Relaxed structures from a DFT study of an N dangling bond (backed by two Ga and one Al) near the interface of Si3N4 on the polar faces of Al0.25Ga0.75N

They can include metastable forms and reference structures, such as a clean host or a free molecule. Learned potentials proposed many of the starting structures, and made any amorphous part.

A reaction's end (Al20Ga55H22N146Si50, net moment 1 μB), relaxed in r2SCAN:
293
Lattice="11.4786 0 0 -0.4415 11.4701 0 -0.3003 -0.2072 23.7841" pbc="T T T"
H 7.269 10.311 0.021
N 10.19 1.21 0.476
N 0.04 6.638 0.532
N 9.171 4.415 0.68
N 6.986 1.986 0.783
N 3.829 2.715 0.836
N 0.746 3.531 0.837
N 6.09 5.03 0.772
N 10.552 9.693 0.818
N 4.298 11.08 0.774
N 1.629 0.433 0.943
N 8.307 7.377 0.921
N 5.256 8.043 0.931
N 3.106 5.794 0.963
N 7.462 10.427 1.005
N 2.111 8.902 1.06
Ga 8.737 2.505 1.241
Ga 10.143 7.866 1.328
Al 9.239 10.979 1.311
Ga 6.532 0.283 1.42
Ga 3.357 0.894 1.437
Al 0.395 1.693 1.353
Ga 5.684 3.193 1.399
Ga 10.947 4.88 1.397
Ga 7.835 5.579 1.446
Ga 1.789 7.034 1.361
Al 0.812 10.217 1.423
Ga 2.575 4.088 1.464
Al 4.768 6.271 1.463
Ga 3.921 9.336 1.505
Ga 6.995 8.637 1.553
N 9.222 10.945 3.231
N 0.353 1.764 3.27
N 8.787 2.522 3.251
N 10.961 4.853 3.309
N 10.102 7.849 3.29
N 0.848 10.093 3.338
N 6.525 0.213 3.369
N 3.488 0.959 3.384
N 5.659 3.326 3.358
N 2.573 4.056 3.41
N 7.824 5.553 3.37
N 4.825 6.332 3.381
N 1.735 7.111 3.381
N 3.909 9.33 3.439
N 6.952 8.619 3.459
Ga 1.681 0.461 3.926
Ga 10.094 1.249 3.942
Ga 6.996 2.019 3.931
Al 3.044 5.829 3.927
Ga 10.535 9.655 3.935
Ga 3.901 2.757 3.991
Ga 0.8 3.525 3.969
Ga 9.2 4.292 3.951
Al 6.088 5.059 3.978
Ga -0.038 6.614 3.992
Ga 8.334 7.347 3.979
Al 5.221 8.081 4.022
Al 2.137 8.865 3.984
Ga 7.452 10.442 3.971
Ga 4.345 11.154 4.04
N 1.69 0.468 5.896
N 10.094 1.233 5.894
N 6.985 1.963 5.902
N 3.893 2.755 5.932
N 0.771 3.55 5.922
N 9.25 4.305 5.901
N 6.105 5.046 5.862
N 2.997 5.848 5.852
N -0.034 6.564 5.942
N 8.335 7.364 5.915
N 5.191 8.133 5.9
N 2.161 8.858 5.893
N 10.531 9.657 5.884
N 7.419 10.462 5.923
N 4.367 11.137 5.99
Al 6.545 0.22 6.535
Ga 8.758 2.505 6.514
Ga 5.667 3.263 6.537
Ga 2.566 4.056 6.526
Al 10.979 4.807 6.524
Ga 7.872 5.562 6.5
Ga 4.772 6.323 6.521
Al 1.719 7.102 6.49
Ga 10.111 7.879 6.535
Ga 6.976 8.649 6.507
Al 3.89 9.371 6.523
Ga 0.829 10.15 6.548
Ga 9.207 10.923 6.546
Ga 3.451 0.97 6.568
Ga 0.38 1.744 6.562
N 6.533 0.221 8.438
N 10.988 4.796 8.419
N 7.823 5.558 8.434
N 1.723 7.102 8.38
N 3.918 9.334 8.413
N 3.418 1.007 8.529
N 0.413 1.706 8.532
N 8.754 2.507 8.456
N 5.627 3.289 8.494
N 2.607 4.011 8.486
N 4.824 6.32 8.479
N 10.103 7.916 8.475
N 6.942 8.631 8.45
N 0.843 10.197 8.522
N 9.209 10.92 8.496
Ga 9.196 4.317 9.031
Ga -0.041 6.608 9.028
Ga 8.312 7.365 9.017
Al 5.218 8.096 9.03
Ga 10.083 1.241 9.113
Ga 6.977 2.003 9.095
Al 3.895 2.762 9.106
Ga 0.838 3.522 9.136
Al 6.104 5.037 9.053
Ga 3.017 5.82 9.091
Ga 2.15 8.863 9.114
Ga 7.424 10.413 9.087
Ga 4.305 11.139 9.067
Al 1.714 0.459 9.172
Ga 10.556 9.699 9.191
N 6.123 5.006 10.946
N 8.338 7.387 10.924
N 5.205 8.093 10.916
N 3.898 2.77 11.005
N 9.189 4.318 10.953
N 2.959 5.847 11.038
N -0.022 6.647 10.95
N 7.426 10.416 11.047
N 4.258 11.054 11.007
N 1.682 0.459 11.096
N 10.064 1.301 11.057
N 7.034 1.986 11.066
N 0.813 3.5 11.134
N 2.174 8.811 11.081
N 10.553 9.76 11.21
Ga 10.961 4.872 11.528
Ga 6.46 0.172 11.591
Al 8.781 2.584 11.581
Ga 5.665 3.235 11.634
Ga 7.855 5.626 11.584
Ga 4.778 6.278 11.557
Ga 10.093 7.906 11.602
Ga 6.977 8.602 11.563
Al 3.923 9.273 11.608
Ga 3.471 0.974 11.713
Al 0.347 1.712 11.657
Al 1.664 7.076 11.677
Ga 2.598 4.063 11.785
Ga 9.126 11.03 11.759
Ga 0.938 10.122 11.87
H 0.223 1.512 13.234
H 3.718 1.131 13.291
N 6.085 0.014 13.422
N 8.935 2.951 13.387
N 6.971 8.289 13.45
N 10.785 5.208 13.453
N 8.066 5.777 13.498
N 4.999 6.117 13.454
N 1.385 7.158 13.548
N 9.983 7.825 13.495
N 4.049 8.7 13.556
N 5.568 3.149 13.727
N 2.944 4.283 13.658
N 9.014 0.002 13.803
N 1.566 9.838 13.814
H 6.54 3.4 13.945
H -0.025 4.541 13.873
Si 9.139 4.572 13.935
Si 8.386 7.422 14.006
Si 5.48 7.626 14.043
H 4.253 9.634 13.951
Si -0.223 6.848 14.115
Si 4.546 4.664 14.212
H 0.435 2.656 14.294
Si 2.374 8.35 14.316
Si 5.596 1.349 14.447
H 9.313 10.978 14.356
Si 6.949 11.189 14.484
Si 8.83 1.727 14.566
N 0.541 3.395 15.002
N 7.251 1.391 15.144
Si 2.163 3.905 15.12
Si 0.886 10.612 15.107
N 1.516 0.813 15.376
N 10.66 10.656 15.53
N 9.191 4.326 15.603
N 3.361 2.745 15.707
N 8.454 7.864 15.712
N 4.649 0.471 15.77
N 10.085 1.842 15.769
N 5.679 7.662 15.755
N 6.578 10.183 15.787
N 4.699 4.844 15.944
N -0.395 6.798 15.866
Si 10.606 3.463 16.027
N 2.797 8.053 16.005
Si -0.11 0.815 16.136
Si 3.014 1.184 16.143
H 9.032 5.119 16.21
N 1.939 5.259 16.247
Si 7.026 8.595 16.295
Si 9.794 7.59 16.748
Si 4.36 7.935 16.747
N 1.273 10.029 16.748
Si 4.53 3.352 16.838
Si 5.259 10.871 16.777
H 6.418 2.076 16.922
Si 0.487 5.758 17.002
Si 3.432 5.4 17.054
Si -0.377 10.205 17.15
Si 2.498 9.172 17.45
N 4.234 9.583 17.385
N 11.063 4.215 17.467
N 5.692 2.377 17.579
H 6.797 6.052 17.691
N 2.588 1.358 17.792
N 10.287 8.924 17.791
N -0.155 0.323 17.861
N 9.385 6.44 17.94
N 6.847 0.129 18.029
N 4.044 6.708 17.95
N 7.075 8.775 18.008
N 3.485 4.01 18.054
H 2.03 0.622 18.197
N 0.588 6.755 18.434
H 8.741 2.142 18.491
Si 7.914 5.998 18.647
Si 7.363 10.368 18.734
Si 2.66 2.74 18.795
Si 10.05 3.893 18.906
Si 5.912 1.287 19.006
N 9.632 2.212 18.979
N 8.342 4.434 19.194
Si 10.554 6.52 19.226
N 2.093 8.854 19.185
Si 10.352 0.692 19.276
N 8.968 10.68 19.361
Si 10.097 9.304 19.493
Si 6.49 8.132 19.571
Si 4.261 6.287 19.673
N 4.973 -0.045 19.805
N 1.28 3.034 19.819
Si 1.588 7.272 19.783
N 10.915 4.984 19.932
N 3.789 2.315 19.994
N 5.412 4.913 20.021
N 2.546 5.861 20.111
N 7.483 6.866 20.102
N 4.882 7.935 20.118
N 6.386 2.487 20.23
N 9.877 7.781 20.165
N 6.631 9.762 20.172
Si 7.099 4.053 20.294
N 2.128 0.327 20.363
N -0.04 9.895 20.448
Si 1.705 10.071 20.43
Si 1.113 4.662 20.463
Si 4.881 3.38 20.614
Si 4.775 9.753 20.648
Si 3.763 0.746 20.653
Si 1.116 1.606 20.907
N 10.976 0.944 20.998
H -0.4 10.705 20.968
Si 8.679 7.381 21.323
N 0.673 7.366 21.384
H 0.145 8.238 21.355
N 3.134 9.904 21.509
Si 7.25 10.101 21.773
N 8.358 0.29 22.018
N 7.345 4.32 22.035
N 0.77 4.84 22.181
N 9.536 6.038 22.216
N 8.193 8.752 22.18
N 4.063 0.948 22.333
N 4.503 3.658 22.275
N 5.52 10.155 22.259
H 7.555 0.835 22.355
Si 9.799 1.265 22.371
N 1.66 2.305 22.395
N 10.104 3.045 22.379
H 5.497 6.147 22.398
H 3.268 7.625 22.417
Si -0.172 6.252 22.49
Si 8.953 4.412 22.687
H 3.22 6.939 22.704
Si 5.767 4.755 22.801
Si 4.037 10.831 22.807
Si 3.417 2.42 22.898
Si 0.366 3.36 22.896
H 10.207 9.464 23.578
H 7.945 7.331 23.695
H 4.977 7.889 23.695

A reaction's end (Al20Ga55H22N146Si50, net moment 1 μB), relaxed in r2SCAN:
293
Lattice="11.4786 0 0 -0.4415 11.4701 0 -0.3003 -0.2072 23.7841" pbc="T T T"
H 7.244 10.355 0.025
N 10.214 1.216 0.475
N 0.052 6.644 0.537
N 9.187 4.425 0.675
N 7.006 1.995 0.787
N 3.846 2.731 0.841
N 0.76 3.536 0.845
N 6.099 5.04 0.765
N 2.144 8.914 0.844
N 10.58 9.695 0.824
N 4.344 11.097 0.794
N 3.112 5.818 0.94
N 8.315 7.384 0.916
N 5.258 8.055 0.906
N 1.655 0.436 0.966
N 7.487 10.438 1.004
Ga 8.756 2.511 1.242
Ga 10.151 7.874 1.331
Al 9.264 10.982 1.31
Ga 6.562 0.295 1.445
Ga 3.383 0.906 1.438
Al 0.419 1.693 1.361
Ga 5.701 3.202 1.4
Ga 10.962 4.885 1.402
Ga 7.843 5.585 1.443
Al 4.773 6.283 1.448
Ga 1.805 7.065 1.37
Al 0.857 10.203 1.41
Ga 2.591 4.111 1.459
Ga 6.999 8.651 1.538
Ga 3.919 9.347 1.494
N 9.237 10.949 3.231
N 0.364 1.768 3.275
N 8.8 2.527 3.252
N 10.971 4.858 3.312
N 10.11 7.854 3.289
N 0.87 10.086 3.324
N 6.54 0.22 3.385
N 3.503 0.966 3.386
N 5.671 3.333 3.358
N 2.583 4.068 3.405
N 7.832 5.558 3.365
N 4.831 6.34 3.369
N 1.743 7.123 3.368
N 6.956 8.625 3.447
N 3.906 9.332 3.42
Ga 1.694 0.456 3.914
Ga 10.105 1.252 3.943
Ga 7.007 2.028 3.936
Al 3.048 5.84 3.924
Ga 10.556 9.661 3.928
Ga 3.91 2.765 3.988
Ga 0.812 3.53 3.967
Ga 9.209 4.298 3.951
Al 6.093 5.068 3.973
Ga -0.025 6.622 3.99
Ga 8.339 7.354 3.974
Al 5.224 8.089 4.012
Al 2.145 8.867 3.994
Ga 7.467 10.444 3.971
Ga 4.353 11.154 4.036
N 3 5.853 5.849
N 1.697 0.468 5.89
N 10.1 1.235 5.895
N 6.991 1.967 5.905
N 3.898 2.759 5.93
N 0.777 3.553 5.921
N 9.255 4.308 5.901
N 6.108 5.051 5.857
N -0.028 6.567 5.941
N 8.338 7.368 5.911
N 5.194 8.138 5.891
N 2.167 8.86 5.896
N 10.539 9.659 5.88
N 7.426 10.462 5.923
N 4.372 11.137 5.987
Al 6.55 0.22 6.532
Ga 8.764 2.506 6.514
Ga 5.671 3.267 6.534
Ga 2.572 4.06 6.523
Al 10.985 4.81 6.522
Ga 7.875 5.565 6.496
Ga 4.775 6.328 6.517
Al 1.723 7.104 6.492
Ga 10.116 7.882 6.531
Ga 6.979 8.651 6.504
Al 3.895 9.373 6.523
Ga 0.834 10.153 6.548
Ga 9.214 10.923 6.544
Ga 3.455 0.972 6.563
Ga 0.388 1.745 6.557
N 6.534 0.22 8.435
N 10.99 4.796 8.417
N 7.823 5.558 8.431
N 1.723 7.101 8.382
N 6.941 8.63 8.448
N 3.918 9.334 8.413
N 3.419 1.006 8.527
N 0.416 1.704 8.529
N 8.755 2.505 8.455
N 5.628 3.288 8.491
N 2.609 4.012 8.484
N 4.824 6.32 8.475
N 10.103 7.916 8.473
N 0.844 10.197 8.523
N 9.21 10.918 8.495
Ga 9.197 4.315 9.024
Al 6.102 5.037 9.048
Ga -0.042 6.608 9.027
Ga 8.311 7.364 9.013
Al 5.216 8.095 9.03
Ga 10.086 1.238 9.11
Ga 6.977 2.002 9.091
Al 3.895 2.761 9.104
Ga 0.839 3.521 9.132
Ga 3.017 5.819 9.091
Ga 2.15 8.863 9.114
Ga 7.425 10.412 9.084
Ga 4.306 11.138 9.065
Al 1.715 0.458 9.171
Ga 10.557 9.697 9.191
N 9.186 4.311 10.946
N 6.117 5.003 10.94
N -0.027 6.645 10.95
N 8.332 7.383 10.921
N 5.197 8.089 10.916
N 3.895 2.768 11.003
N 2.955 5.844 11.039
N 7.422 10.411 11.046
N 4.253 11.05 11.006
N 1.681 0.456 11.098
N 10.062 1.295 11.055
N 7.03 1.982 11.063
N 0.811 3.497 11.131
N 2.169 8.809 11.081
N 10.551 9.756 11.212
Ga 10.957 4.867 11.52
Ga 6.456 0.168 11.589
Al 8.777 2.577 11.573
Ga 5.662 3.232 11.632
Ga 7.851 5.617 11.57
Ga 4.774 6.274 11.556
Ga 10.085 7.903 11.6
Ga 6.968 8.597 11.561
Al 3.915 9.269 11.611
Ga 3.47 0.972 11.712
Al 0.345 1.709 11.656
Al 1.66 7.074 11.678
Ga 2.595 4.06 11.784
Ga 9.121 11.025 11.758
Ga 0.935 10.119 11.873
H 0.221 1.518 13.234
H 3.723 1.134 13.29
N 6.078 0.007 13.419
N 8.928 2.939 13.379
N 10.775 5.196 13.444
N 6.951 8.275 13.446
N 8.051 5.756 13.484
N 4.989 6.108 13.454
N 1.373 7.152 13.549
N 9.963 7.81 13.493
N 4.034 8.689 13.561
N 5.56 3.146 13.73
N 2.937 4.274 13.659
N 9.005 -0.007 13.803
N 1.568 9.83 13.82
H 6.532 3.397 13.949
H -0.033 4.533 13.865
Si 9.129 4.559 13.925
Si 8.361 7.399 13.991
Si 5.459 7.619 14.046
H 4.237 9.623 13.956
Si -0.236 6.836 14.102
Si 4.537 4.659 14.216
H 0.427 2.661 14.288
Si 2.361 8.34 14.333
Si 5.587 1.344 14.44
H 9.31 10.971 14.351
Si 6.939 11.182 14.485
Si 8.822 1.719 14.56
N 0.535 3.392 15.005
N 7.243 1.385 15.14
Si 2.158 3.901 15.122
Si 0.903 10.605 15.117
N 1.53 0.807 15.375
N 10.672 10.665 15.5
N 9.18 4.318 15.596
N 3.349 2.747 15.722
N 8.411 7.813 15.7
N 4.636 0.469 15.761
N 10.082 1.841 15.757
N 5.641 7.662 15.759
N 6.557 10.172 15.784
N 4.69 4.847 15.949
N -0.409 6.778 15.851
Si 10.597 3.462 16.026
N 2.766 8.05 16.026
Si -0.103 0.822 16.111
Si 3.014 1.183 16.152
H 9.004 5.11 16.197
N 1.939 5.256 16.245
Si 6.998 8.58 16.286
Si 9.768 7.559 16.705
Si 4.522 3.358 16.842
Si 4.322 7.944 16.754
N 1.259 10.015 16.779
Si 5.227 10.868 16.768
H 6.413 2.085 16.923
Si 0.49 5.76 16.991
Si 3.425 5.401 17.064
Si -0.395 10.211 17.121
N 4.209 9.586 17.407
N 11.061 4.222 17.462
Si 2.472 9.181 17.548
N 5.688 2.393 17.577
H 6.809 6.064 17.723
N 10.206 8.929 17.687
N -0.173 0.326 17.833
N 2.597 1.339 17.805
N 6.795 0.14 17.997
N 9.403 6.451 17.955
N 4.029 6.712 17.964
N 7.062 8.774 18.001
N 3.478 4.007 18.066
H 2.107 0.575 18.249
N 0.616 6.778 18.413
H 8.73 2.163 18.553
Si 7.94 5.995 18.663
Si 7.301 10.389 18.696
Si 2.672 2.722 18.808
Si 10.069 3.9 18.908
Si 5.883 1.301 19.005
N 9.65 2.225 18.981
N 8.36 4.436 19.209
Si 10.6 6.53 19.214
Si 10.357 0.696 19.259
N 2.096 8.859 19.308
Si 9.952 9.328 19.33
N 8.896 10.724 19.274
Si 6.508 8.135 19.572
Si 4.277 6.289 19.684
N 5.009 -0.042 19.82
N 1.298 3.017 19.84
Si 1.61 7.271 19.792
N 10.946 4.997 19.924
N 3.814 2.276 19.99
N 5.428 4.909 20.02
N 2.559 5.858 20.139
N 7.546 6.897 20.11
N 9.901 7.837 20.136
N 4.921 7.916 20.142
N -0.167 9.985 20.148
N 6.401 2.486 20.227
N 6.66 9.764 20.174
Si 7.107 4.048 20.297
N 2.134 0.282 20.423
Si 1.138 4.651 20.476
Si 4.889 3.368 20.611
Si 3.774 0.695 20.68
Si 4.85 9.783 20.683
Si 1.669 10.021 20.721
Si 1.135 1.574 20.93
H -0.572 10.517 20.925
N 10.982 0.934 20.993
Si 8.721 7.404 21.342
N 0.648 7.335 21.369
H 0.112 8.194 21.358
N 3.303 9.935 21.546
Si 7.318 10.132 21.77
N 8.401 0.318 21.996
N 7.353 4.332 22.034
H 1.018 9.751 22.055
N 0.781 4.834 22.189
N 9.555 6.049 22.208
N 8.276 8.792 22.174
H 7.585 0.848 22.325
N 4.507 3.665 22.267
N 5.639 10.202 22.297
N 4.103 0.961 22.352
Si 9.826 1.276 22.373
N 1.673 2.298 22.411
N 10.122 3.051 22.377
H 5.483 6.156 22.393
Si -0.16 6.236 22.509
Si 8.962 4.416 22.685
Si 5.767 4.763 22.795
Si 4.142 10.86 22.832
Si 3.435 2.422 22.904
Si 0.384 3.357 22.907
H 1.904 8.717 23.605
H 10.236 9.468 23.583
H 7.956 7.326 23.69
H 4.982 7.904 23.669

A reaction's end (Al20Ga55H22N146Si50, net moment 1 μB), relaxed in r2SCAN:
293
Lattice="11.4786 0 0 -0.4415 11.4701 0 -0.3003 -0.2072 23.7841" pbc="T T T"
H 7.263 10.331 0.017
N 10.192 1.208 0.479
N 0.04 6.638 0.532
N 9.173 4.413 0.676
N 6.986 1.985 0.781
N 3.832 2.715 0.833
N 0.746 3.532 0.837
N 6.089 5.032 0.765
N 10.543 9.694 0.841
N 4.296 11.078 0.769
N 3.104 5.799 0.941
N 8.305 7.376 0.915
N 5.243 8.045 0.907
N 1.625 0.446 0.998
N 7.458 10.429 1.003
N 2.106 8.901 1.084
Ga 8.736 2.504 1.239
Ga 10.14 7.864 1.333
Al 9.234 10.981 1.32
Ga 6.528 0.284 1.42
Ga 3.363 0.9 1.446
Al 0.388 1.704 1.372
Ga 5.686 3.195 1.395
Ga 10.948 4.881 1.395
Ga 7.834 5.578 1.44
Al 4.763 6.273 1.446
Ga 1.789 7.032 1.363
Al 0.806 10.216 1.444
Ga 2.578 4.094 1.455
Ga 6.987 8.636 1.538
Ga 3.918 9.337 1.506
N 8.784 2.522 3.25
N 9.218 10.947 3.237
N 0.345 1.771 3.284
N 10.96 4.854 3.308
N 10.101 7.849 3.293
N 6.523 0.214 3.368
N 3.491 0.96 3.39
N 5.659 3.327 3.354
N 2.574 4.059 3.403
N 7.823 5.553 3.364
N 4.823 6.334 3.369
N 1.733 7.108 3.383
N 6.948 8.617 3.447
N 3.909 9.33 3.44
N 0.846 10.094 3.356
Ga 1.68 0.466 3.926
Ga 10.088 1.251 3.949
Ga 6.994 2.02 3.93
Ga 9.199 4.292 3.949
Al 3.044 5.829 3.927
Ga 10.531 9.655 3.939
Ga 3.902 2.76 3.99
Ga 0.8 3.531 3.971
Al 6.086 5.061 3.971
Ga -0.039 6.614 3.994
Ga 8.33 7.347 3.975
Al 5.22 8.08 4.018
Al 2.136 8.862 3.987
Ga 7.448 10.44 3.969
Ga 4.344 11.153 4.043
N 1.691 0.468 5.897
N 10.093 1.232 5.899
N 6.985 1.961 5.901
N 3.894 2.755 5.931
N 0.773 3.551 5.923
N 9.251 4.304 5.899
N 6.105 5.046 5.856
N 2.999 5.846 5.851
N -0.034 6.562 5.943
N 8.334 7.364 5.911
N 5.192 8.131 5.896
N 2.163 8.856 5.894
N 10.53 9.656 5.887
N 7.418 10.459 5.921
N 4.367 11.135 5.991
Al 6.546 0.218 6.534
Ga 8.758 2.504 6.514
Ga 5.668 3.263 6.534
Ga 2.568 4.055 6.526
Al 10.98 4.806 6.524
Ga 7.872 5.561 6.496
Ga 4.774 6.321 6.519
Al 1.72 7.1 6.489
Ga 10.111 7.877 6.534
Ga 6.976 8.647 6.506
Al 3.891 9.368 6.522
Ga 0.831 10.149 6.547
Ga 9.206 10.921 6.546
Ga 3.451 0.969 6.567
Ga 0.381 1.744 6.562
N 6.536 0.218 8.436
N 10.99 4.792 8.418
N 7.825 5.555 8.431
N 1.726 7.098 8.379
N 6.945 8.627 8.448
N 3.921 9.331 8.412
N 3.421 1.004 8.528
N 0.416 1.703 8.531
N 8.755 2.504 8.455
N 5.63 3.286 8.491
N 2.61 4.008 8.486
N 4.827 6.316 8.476
N 10.105 7.913 8.474
N 0.846 10.194 8.521
N 9.21 10.917 8.495
Ga 9.198 4.314 9.029
Ga -0.039 6.604 9.026
Ga 8.314 7.361 9.015
Al 5.221 8.092 9.028
Ga 10.086 1.237 9.111
Ga 6.979 2 9.093
Al 3.898 2.759 9.105
Ga 0.841 3.519 9.134
Al 6.106 5.034 9.05
Ga 3.02 5.816 9.09
Ga 2.153 8.859 9.111
Ga 7.427 10.41 9.085
Ga 4.308 11.135 9.066
Al 1.717 0.455 9.17
Ga 10.559 9.695 9.19
N 6.128 5.001 10.943
N -0.018 6.642 10.947
N 8.343 7.381 10.922
N 5.209 8.087 10.914
N 3.902 2.765 11.003
N 9.193 4.312 10.95
N 2.964 5.841 11.036
N 7.43 10.411 11.045
N 4.261 11.049 11.005
N 1.687 0.454 11.095
N 10.068 1.295 11.054
N 7.038 1.98 11.063
N 0.817 3.495 11.133
N 2.179 8.806 11.077
N 10.558 9.755 11.208
Ga 10.966 4.866 11.524
Ga 6.464 0.167 11.588
Al 8.785 2.579 11.577
Ga 5.669 3.23 11.632
Ga 7.859 5.619 11.58
Ga 4.782 6.272 11.554
Ga 10.098 7.901 11.6
Ga 6.982 8.596 11.56
Al 3.927 9.267 11.605
Ga 3.475 0.969 11.711
Al 0.351 1.707 11.655
Al 1.669 7.071 11.673
Ga 2.603 4.058 11.783
Ga 9.13 11.025 11.757
Ga 0.944 10.117 11.867
H 0.226 1.507 13.232
H 3.724 1.125 13.289
N 6.092 0.006 13.419
N 8.94 2.944 13.383
N 10.791 5.198 13.449
N 6.978 8.28 13.445
N 8.072 5.767 13.494
N 5.005 6.109 13.451
N 1.393 7.15 13.544
N 9.99 7.815 13.492
N 4.058 8.692 13.552
N 5.576 3.142 13.724
N 2.952 4.274 13.656
N 9.021 -0.005 13.798
N 1.577 9.83 13.809
H 6.549 3.392 13.941
H -0.018 4.532 13.868
Si 9.146 4.563 13.932
H 4.26 9.626 13.948
Si 8.392 7.412 14
Si 5.487 7.617 14.039
Si -0.215 6.838 14.11
Si 4.555 4.655 14.21
H 0.443 2.65 14.289
Si 2.383 8.341 14.311
Si 5.603 1.342 14.444
H 9.322 10.971 14.351
Si 6.957 11.181 14.48
Si 8.838 1.72 14.562
N 0.55 3.388 15
N 7.259 1.383 15.141
Si 2.173 3.896 15.118
Si 0.897 10.605 15.101
N 1.528 0.807 15.371
N 10.671 10.65 15.519
N 9.2 4.318 15.6
N 3.371 2.737 15.706
N 8.46 7.848 15.706
N 4.658 0.463 15.767
N 10.094 1.835 15.763
N 5.688 7.651 15.75
N 6.589 10.173 15.783
N 4.709 4.835 15.942
N -0.385 6.783 15.861
Si 10.614 3.455 16.024
N 2.807 8.042 16
Si -0.101 0.808 16.127
Si 3.023 1.177 16.141
H 9.039 5.11 16.207
N 1.95 5.25 16.244
Si 7.035 8.585 16.29
Si 9.801 7.574 16.737
Si 4.371 7.925 16.744
N 1.283 10.019 16.741
Si 4.541 3.344 16.836
Si 5.269 10.862 16.772
H 6.429 2.069 16.918
Si 0.498 5.747 16.999
Si 3.443 5.391 17.051
Si -0.369 10.196 17.139
Si 2.509 9.161 17.439
N 4.245 9.574 17.377
N 11.073 4.205 17.465
N 5.703 2.37 17.576
H 6.811 6.04 17.689
N -0.148 0.314 17.849
N 2.594 1.35 17.79
N 10.289 8.911 17.766
N 9.399 6.428 17.936
N 4.056 6.698 17.948
N 6.857 0.121 18.022
N 7.084 8.764 18.003
N 3.495 4.001 18.053
H 2.029 0.616 18.189
N 0.604 6.744 18.433
H 8.751 2.132 18.498
Si 7.929 5.986 18.644
Si 7.371 10.358 18.727
Si 2.67 2.731 18.794
Si 10.063 3.881 18.905
Si 5.925 1.28 19.002
N 9.646 2.2 18.979
N 8.356 4.424 19.195
Si 10.568 6.508 19.22
N 2.122 8.838 19.171
Si 10.364 0.677 19.27
N 8.976 10.667 19.347
Si 10.102 9.288 19.461
Si 6.504 8.121 19.567
Si 4.276 6.278 19.671
N 4.989 -0.051 19.801
N 1.292 3.025 19.821
Si 1.608 7.264 19.781
N 10.929 4.975 19.93
N 3.801 2.305 19.99
N 5.424 4.903 20.018
N 2.564 5.857 20.123
N 7.499 6.857 20.098
N 4.898 7.921 20.119
N 6.399 2.479 20.228
N 9.895 7.772 20.159
N 6.643 9.752 20.168
Si 7.109 4.047 20.292
N 2.143 0.317 20.364
N -0.021 9.892 20.361
Si 1.725 10.059 20.405
Si 1.125 4.653 20.466
Si 3.777 0.737 20.649
Si 4.893 3.369 20.61
Si 4.79 9.741 20.645
Si 1.126 1.593 20.905
H -0.388 10.675 20.916
N 10.987 0.928 20.998
Si 8.696 7.374 21.316
H 0.143 8.221 21.335
N 0.695 7.366 21.391
N 3.16 9.886 21.491
Si 7.264 10.091 21.769
N 8.37 0.281 22.013
N 7.348 4.324 22.033
N 0.776 4.831 22.182
N 9.549 6.032 22.211
N 8.211 8.745 22.175
H 7.563 0.826 22.342
N 4.067 0.936 22.332
N 4.51 3.645 22.269
N 5.537 10.147 22.258
Si 9.807 1.258 22.369
N 1.663 2.29 22.398
N 10.108 3.038 22.376
H 5.469 6.143 22.392
Si -0.16 6.247 22.492
Si 8.958 4.409 22.684
H 0.841 9.746 22.742
Si 5.764 4.753 22.794
Si 4.05 10.818 22.799
Si 3.423 2.41 22.895
Si 0.369 3.352 22.895
H 0.826 10.462 22.978
H 10.202 9.466 23.601
H 7.95 7.331 23.688
H 4.967 7.901 23.67
